Relaxed structures: Pnma IrGe(011) on Pnma IrSi(011)

1 cell of IrGe(011) on 1 of IrSi(011), with [100] along [100]; the film is strained by −0.5% and −2.1% in the plane and +1.5% along its normal. The learned potential PET-MAD placed the film on the substrate, for up to three pairs of terminations. DFT then relaxed up to 6 Å on each side of the interface, with the rest of the substrate held and the rest of the film rigid, and the same atoms of each slab alone.

The interface (16 Ge, 32 Ir and 16 Si atoms), relaxed in r2SCAN+rVV10:
64
Lattice="5.5291 0 0 0 7.0378 0 0 0 35.84" pbc="T T F"
Si 1.788 1.014 6.597
Si 0.975 4.537 6.6
Ir 2.784 3.061 7.226
Ir 5.508 6.583 7.23
Ir 0.074 2.496 7.442
Ir 2.689 6.018 7.452
Si 3.812 1.033 8.101
Si 4.481 4.549 8.106
Si 1.733 2.49 9.247
Si 1.025 6.008 9.252
Ir 0.002 0.98 10.047
Ir 2.757 4.497 10.046
Ir 2.779 0.499 10.23
Ir 5.511 4.019 10.237
Si 3.754 2.514 11.056
Si 4.536 6.035 11.057
Si 1.014 0.424 12.112
Si 1.747 3.941 12.112
Ir 5.497 2.468 12.893
Ir 2.795 5.987 12.89
Ir 2.733 1.954 13.142
Ir 0.03 5.474 13.142
Si 4.513 0.478 13.903
Si 3.779 3.998 13.902
Si 1.005 1.847 15.007
Si 1.758 5.366 15.006
Ir 2.789 0.358 15.68
Ir 5.503 3.877 15.68
Ir 2.761 3.366 15.95
Ir 0.002 6.885 15.95
Si 4.525 1.897 16.873
Si 3.768 5.416 16.873
Ge 1.727 0.081 17.901
Ge 1.037 3.6 17.901
Ir 2.814 2.108 18.735
Ir 5.479 5.627 18.735
Ir 0.011 1.641 19.051
Ir 2.753 5.16 19.051
Ge 3.822 0.139 20.006
Ge 4.471 3.657 20.007
Ge 1.737 1.864 20.981
Ge 1.027 5.383 20.982
Ir 5.522 0.367 21.94
Ir 2.772 3.886 21.941
Ir 0.02 3.405 22.209
Ir 2.745 6.924 22.208
Ge 3.803 1.91 23.143
Ge 4.491 5.429 23.144
Ge 1.053 0.094 24.159
Ge 1.714 3.611 24.161
Ir 5.521 2.104 25.072
Ir 2.771 5.62 25.075
Ir 2.754 1.66 25.354
Ir 0.011 5.181 25.353
Ge 4.436 0.138 26.292
Ge 3.859 3.657 26.294
Ge 1.05 1.894 27.306
Ge 1.715 5.41 27.308
Ir 2.792 0.411 28.254
Ir 5.501 3.931 28.254
Ir 2.73 3.378 28.427
Ir 0.039 6.899 28.42
Ge 4.565 1.911 29.182
Ge 3.728 5.433 29.186

The slab of Pnma IrSi(011) alone (16 Ir and 16 Si atoms), relaxed in r2SCAN+rVV10:
32
Lattice="5.5291 0 0 0 7.0378 0 0 0 23.04" pbc="T T F"
Si 1.788 1.014 6.527
Si 0.975 4.537 6.531
Ir 2.784 3.061 7.157
Ir 5.508 6.583 7.16
Ir 0.074 2.496 7.373
Ir 2.689 6.018 7.383
Si 3.812 1.033 8.031
Si 4.481 4.549 8.036
Si 1.733 2.49 9.178
Si 1.025 6.008 9.183
Ir 0.002 0.98 9.978
Ir 2.757 4.497 9.977
Ir 2.779 0.499 10.161
Ir 5.511 4.019 10.167
Si 3.754 2.514 10.987
Si 4.536 6.035 10.988
Si 1.013 0.371 12.042
Si 1.749 3.889 12.043
Ir 5.511 2.404 12.817
Ir 2.78 5.923 12.814
Ir 2.749 1.889 13.013
Ir 0.013 5.408 13.013
Si 4.522 0.405 13.818
Si 3.769 3.925 13.817
Si 1.052 1.886 14.976
Si 1.711 5.405 14.975
Ir 2.838 0.416 15.599
Ir 5.455 3.935 15.597
Ir 2.727 3.399 15.853
Ir 0.036 6.918 15.854
Si 4.53 1.91 16.457
Si 3.763 5.428 16.456

The strained slab of Pnma IrGe(011) alone (16 Ge and 16 Ir atoms), relaxed in r2SCAN+rVV10:
32
Lattice="5.5291 0 0 0 7.0378 0 0 0 25.6" pbc="T T F"
Ge 1.798 0.11 7.224
Ge 0.975 3.628 7.223
Ir 2.825 2.167 7.981
Ir 5.478 5.686 7.98
Ir 0.045 1.608 8.216
Ir 2.729 5.127 8.215
Ge 3.829 0.131 9.113
Ge 4.473 3.649 9.114
Ge 1.692 1.935 10.13
Ge 1.082 5.454 10.129
Ir 5.518 0.416 11.11
Ir 2.785 3.935 11.111
Ir 0.016 3.5 11.333
Ir 2.758 7.018 11.333
Ge 3.83 1.977 12.307
Ge 4.473 5.496 12.308
Ge 1.057 0.171 13.309
Ge 1.718 3.688 13.311
Ir 5.525 2.182 14.222
Ir 2.776 5.697 14.225
Ir 2.759 1.737 14.504
Ir 0.016 5.258 14.503
Ge 4.44 0.215 15.442
Ge 3.863 3.734 15.444
Ge 1.055 1.971 16.457
Ge 1.719 5.487 16.458
Ir 2.797 0.488 17.405
Ir 5.505 4.008 17.404
Ir 2.734 3.455 17.577
Ir 0.043 6.976 17.57
Ge 4.57 1.988 18.332
Ge 3.732 5.51 18.336
